Relaxed crystal structures

K2Sn(NH2)6 (R-3), relaxed in r2SCAN:
{"group": "R-3", "cell": {"a": 6.317, "c": 20.048}, "sites": [["K", "6c", 0, 0, 0.1779], ["Sn", "3a", 0, 0, 0], ["N", "18f", 0.002, 0.279, 0.0657], ["H", "18f", 0.0415, 0.7642, 0.2957], ["H", "18f", 0.0689, 0.5542, 0.2585]]}

NaSnN (P63mc), relaxed in r2SCAN:
{"group": "P6_3mc", "cell": {"a": 3.324, "c": 11.053}, "sites": [["Na", "2a", 0, 0, 0.122], ["N", "2b", "1/3", "2/3", 0.2651], ["Sn", "2b", "1/3", "2/3", 0.8624]]}

Cu3N (Pm-3m), relaxed in r2SCANh:
{"group": "Pm-3m", "cell": {"a": 3.792}, "sites": [["N", "1a", 0, 0, 0], ["Cu", "3d", 0.5, 0, 0]]}

KZnN (Cmcm), relaxed in r2SCAN:
{"group": "Cmcm", "cell": {"a": 5.255, "b": 10.62, "c": 5.262}, "sites": [["Zn", "4a", 0, 0, 0], ["N", "4c", 0, 0.1187, 0.25], ["K", "4c", 0, 0.708, 0.25]]}

CsZnN (Cmcm), relaxed in r2SCAN:
{"group": "Cmcm", "cell": {"a": 5.897, "b": 11.318, "c": 5.436}, "sites": [["Zn", "4a", 0, 0, 0], ["N", "4c", 0, 0.1068, 0.25], ["Cs", "4c", 0, 0.7021, 0.25]]}

KZnN (I4/mmm), relaxed in r2SCAN:
{"group": "I4/mmm", "cell": {"a": 9.697, "c": 5.708}, "sites": [["Zn", "8h", 0.1374, 0.1374, 0], ["N", "8i", 0.2675, 0, 0], ["K", "8j", 0.1764, 0.5, 0]]}

NaZnN (I4/mmm), relaxed in r2SCAN:
{"group": "I4/mmm", "cell": {"a": 9.219, "c": 4.8}, "sites": [["Zn", "8h", 0.1462, 0.1462, 0], ["N", "8i", 0.2812, 0, 0], ["Na", "8j", 0.1597, 0.5, 0]]}

NaZnN (Cmme), relaxed in r2SCAN:
{"group": "Cmme", "cell": {"a": 6.384, "b": 5.459, "c": 5.16}, "sites": [["Na", "4a", 0.25, 0, 0], ["Zn", "4d", 0, 0, 0.5], ["N", "4g", 0, 0.25, 0.2588]]}

NaZnN (P-6m2), relaxed in r2SCAN:
{"group": "P-6m2", "cell": {"a": 3.391, "c": 4.134}, "sites": [["Na", "1a", 0, 0, 0], ["Zn", "1d", "1/3", "2/3", 0.5], ["N", "1f", "2/3", "1/3", 0.5]]}

NaZnN (Pmn21), relaxed in r2SCAN:
{"group": "Pmn2_1", "cell": {"a": 3.395, "b": 4.855, "c": 5.121}, "sites": [["Na", "2a", 0, 0.0976, 0], ["Zn", "2a", 0, 0.436, 0.4438], ["N", "2a", 0, 0.6638, 0.7653]]}

NaZnN (Pmn21), relaxed in r2SCANh:
{"group": "Pmn2_1", "cell": {"a": 3.393, "b": 4.838, "c": 5.112}, "sites": [["Na", "2a", 0, 0.0974, 0], ["Zn", "2a", 0, 0.4367, 0.4415], ["N", "2a", 0, 0.6648, 0.7636]]}

NaZnN (Cmme), relaxed in r2SCANh:
{"group": "Cmme", "cell": {"a": 6.366, "b": 5.457, "c": 5.162}, "sites": [["Na", "4a", 0.25, 0, 0], ["Zn", "4d", 0, 0, 0.5], ["N", "4g", 0, 0.25, 0.2595]]}

SrZn2N2 (I41/amd), relaxed in r2SCAN:
{"group": "I4_1/amd", "origin": 2, "cell": {"a": 5.719, "c": 9.937}, "sites": [["Sr", "4a", 0, 0.75, 0.125], ["Zn", "8d", 0, 0, 0.5], ["N", "8e", 0, 0.25, 0.6152]]}

SrZn2N2 (Pnma), relaxed in r2SCAN:
{"group": "Pnma", "cell": {"a": 8.429, "b": 3.457, "c": 9.033}, "sites": [["Sr", "4c", 0.2431, 0.75, 0.3306], ["Zn", "4c", 0.0496, 0.25, 0.1119], ["Zn", "4c", 0.4017, 0.75, 0.0624], ["N", "4c", 0.4932, 0.25, 0.1608], ["N", "4c", 0.1578, 0.75, 0.036]]}
